Relaxed structures: P-3m1 Zr5Te6(10-11) on Fm-3m NdSe(100)

1 cell of Zr5Te6(10-11) on 8 of NdSe(100), with [1-210] along [010]; the film is strained by +1.2% and −4.2% in the plane and +0.4% along its normal. The learned potential PET-MAD placed the film on the substrate, for up to three pairs of terminations. DFT then relaxed up to 6 Å on each side of the interface, with the rest of the substrate held and the rest of the film rigid, and the same atoms of each slab alone.

The interface (32 Nd, 32 Se, 36 Te and 30 Zr atoms), relaxed in r2SCAN+rVV10:
130
Lattice="-8.4233 8.4233 0 -4.2116 -12.6349 0 0 0 38.4" pbc="T T F"
Se -4.212 -12.627 7.439
Se -8.424 -8.416 7.439
Se -4.212 -8.416 7.439
Se -8.424 -4.204 7.439
Se -4.212 -4.204 7.439
Se -8.424 0.008 7.439
Se -4.212 0.008 7.439
Se -8.424 4.219 7.439
Nd -6.319 -10.522 7.758
Nd -10.531 -6.31 7.758
Nd -6.319 -6.31 7.758
Nd -2.108 -6.31 7.758
Nd -10.531 -2.098 7.758
Nd -6.319 -2.098 7.758
Nd -2.108 -2.098 7.758
Nd -6.319 2.113 7.758
Nd -4.212 -12.632 10.631
Nd -8.424 -8.42 10.631
Nd -4.212 -8.421 10.631
Nd -8.424 -4.209 10.631
Nd -4.212 -4.209 10.631
Nd -8.424 0.003 10.631
Nd -4.212 0.003 10.631
Nd -8.424 4.214 10.631
Se -6.318 -10.526 10.671
Se -10.529 -6.314 10.671
Se -6.318 -6.314 10.671
Se -2.106 -6.314 10.671
Se -10.529 -2.102 10.671
Se -6.318 -2.102 10.671
Se -2.106 -2.102 10.671
Se -6.318 2.109 10.671
Se -12.62 -4.202 13.515
Nd -10.496 -6.336 13.615
Nd -6.322 -6.318 13.647
Nd -10.495 -2.097 13.561
Nd -6.359 -2.103 13.645
Nd -2.086 -2.072 13.6
Se -8.417 0.052 13.607
Nd -2.121 2.109 13.637
Nd -6.304 2.16 13.551
Se -8.436 4.244 13.645
Se -8.392 -8.409 13.677
Se -8.419 -4.23 13.654
Se -4.21 -4.196 13.718
Se -4.226 0.003 13.698
Nd -10.509 2.13 13.742
Se -4.199 -8.415 13.827
Nd -12.385 -4.134 16.356
Se -10.286 -2.096 16.41
Se -6.372 2.58 16.353
Se -1.891 -1.994 16.532
Se -6.593 -2.389 16.58
Nd -8.364 0.036 16.561
Se -2.297 2.017 16.59
Se -6.314 -6.393 16.691
Se -10.423 -6.304 16.709
Nd -4.243 -4.247 16.707
Nd -4.559 -0.079 16.744
Se -10.406 2.202 16.908
Nd -4.101 -8.499 17.12
Nd -8.424 -8.371 17.601
Nd -8.405 4.374 17.906
Nd -8.586 -4.285 17.998
Zr -1.958 -0.281 18.799
Te -4.051 -11.019 18.946
Te -6.64 0.761 19.015
Te -3.932 -2.315 19.12
Zr -9.331 1.286 19.846
Zr -6.498 -1.815 20.059
Te -9.314 -1.841 20.191
Te -3.759 -7.418 20.282
Te -6.418 -4.714 20.306
Te -6.064 4.039 20.293
Te -3.522 1.454 20.452
Te -8.903 6.551 20.616
Zr -5.369 -9.66 21.026
Zr -8.582 -6.367 20.989
Zr -11.1 -3.879 21.07
Zr -8.622 3.774 21.608
Zr -3.47 -1.208 21.727
Zr -6.138 1.345 21.801
Te -3.09 -4.155 22.215
Zr -8.184 -3.567 22.425
Zr -10.983 -0.782 22.43
Zr -5.144 -6.135 22.649
Te -7.142 -8.149 22.695
Te -8.913 1.205 22.722
Te -6.133 -1.446 22.789
Te -4.392 -11.294 23.158
Te -10.181 -5.509 23.214
Zr -5.705 4.18 23.259
Zr -3.165 1.697 23.354
Te -8.319 4.723 24.414
Te -2.63 -0.941 24.503
Zr -2.127 -5.481 24.599
Zr -4.438 -3.166 24.619
Te -9.315 -1.94 24.587
Te -5.676 1.722 24.633
Te -3.939 -7.702 24.77
Te -6.658 -4.971 24.779
Zr -9.318 -4.478 25.866
Zr -11.852 -1.899 25.85
Te -6.371 -10.022 26.049
Te -9.018 -7.467 26.105
Te -6.166 -1.416 26.332
Te -8.914 1.208 26.45
Te -12.181 -4.648 26.58
Zr -1.419 -2.617 26.611
Zr -6.993 3.39 26.745
Zr -4.026 0.522 26.757
Te -3.502 -4.508 27.05
Zr -6.411 -3.995 27.465
Zr -8.842 -1.56 27.514
Zr -3.094 -7.437 27.601
Zr -6.528 6.141 28.107
Te -6.053 -6.81 28.257
Zr -3.61 3.518 28.289
Zr -1.402 1.207 28.399
Te -11.494 -1.696 28.744
Te -8.891 -4.381 28.763
Te -2.898 -1.192 28.881
Te -5.739 1.731 28.891
Te -8.572 4.436 28.996
Zr -5.834 -1.158 29.061
Zr -8.61 1.43 29.215
Zr -4.783 -8.386 30.077
Te -2.692 -6.562 30.481
Te -8.195 -1.052 30.561
Te -2.536 2.383 30.834

The strained slab of P-3m1 Zr5Te6(10-11) alone (36 Te and 30 Zr atoms), relaxed in r2SCAN+rVV10:
66
Lattice="-8.4233 8.4233 0 -4.2116 -12.6349 0 0 0 25.6" pbc="T T F"
Te -4.023 -11.093 6.565
Te -6.794 0.872 6.841
Te -3.919 -2.042 6.939
Zr -1.784 -0.266 7.357
Zr -6.49 -1.607 8.169
Zr -9.145 0.838 8.343
Te -6.452 -4.627 8.431
Te -3.663 -7.464 8.508
Te -9.316 -2.009 8.552
Te -6.161 4.151 8.597
Te -3.559 1.454 8.654
Zr -5.199 -9.896 8.981
Zr -11.493 -3.766 9.139
Zr -8.486 -6.374 9.292
Te -0.635 -1.857 9.253
Zr -3.594 -1.227 9.814
Zr -6.216 1.314 9.885
Zr -8.606 3.711 9.939
Te -3.127 -4.167 10.37
Zr -11.055 -0.77 10.649
Zr -8.092 -3.656 10.675
Te -7.062 -8.248 10.756
Zr -5.228 -6.093 10.758
Te -6.181 -1.448 10.942
Te -8.887 1.153 11.089
Te -10.234 -5.432 11.324
Te -4.484 -11.254 11.389
Zr -3.225 1.665 11.539
Zr -5.681 4.208 11.471
Te -8.325 4.716 12.633
Te -2.694 -0.955 12.666
Zr -2.168 -5.482 12.783
Zr -4.48 -3.167 12.803
Te -9.357 -1.942 12.771
Te -5.718 1.721 12.817
Te -3.981 -7.704 12.954
Te -6.699 -4.972 12.963
Zr -3.47 -10.323 14.034
Zr -9.359 -4.48 14.05
Te -6.412 -10.023 14.233
Te -9.059 -7.468 14.289
Te -6.208 -1.417 14.516
Te -8.955 1.207 14.634
Zr -1.46 -2.618 14.795
Te -8.011 7.985 14.764
Zr -4.068 0.521 14.941
Zr -7.035 3.389 14.929
Te -3.543 -4.51 15.234
Zr -6.452 -3.996 15.649
Zr -8.884 -1.561 15.698
Zr -3.135 -7.438 15.785
Zr -6.57 6.139 16.291
Te -6.095 -6.812 16.441
Zr -3.652 3.517 16.473
Zr -1.443 1.206 16.583
Te -8.933 -4.382 16.947
Te -11.536 -1.697 16.927
Te -2.939 -1.194 17.064
Te -5.781 1.73 17.075
Zr -5.875 -1.159 17.245
Te -8.613 4.435 17.18
Zr -8.652 1.429 17.399
Zr -4.824 -8.387 18.261
Te -2.733 -6.563 18.665
Te -8.236 -1.054 18.744
Te -2.577 2.382 19.018
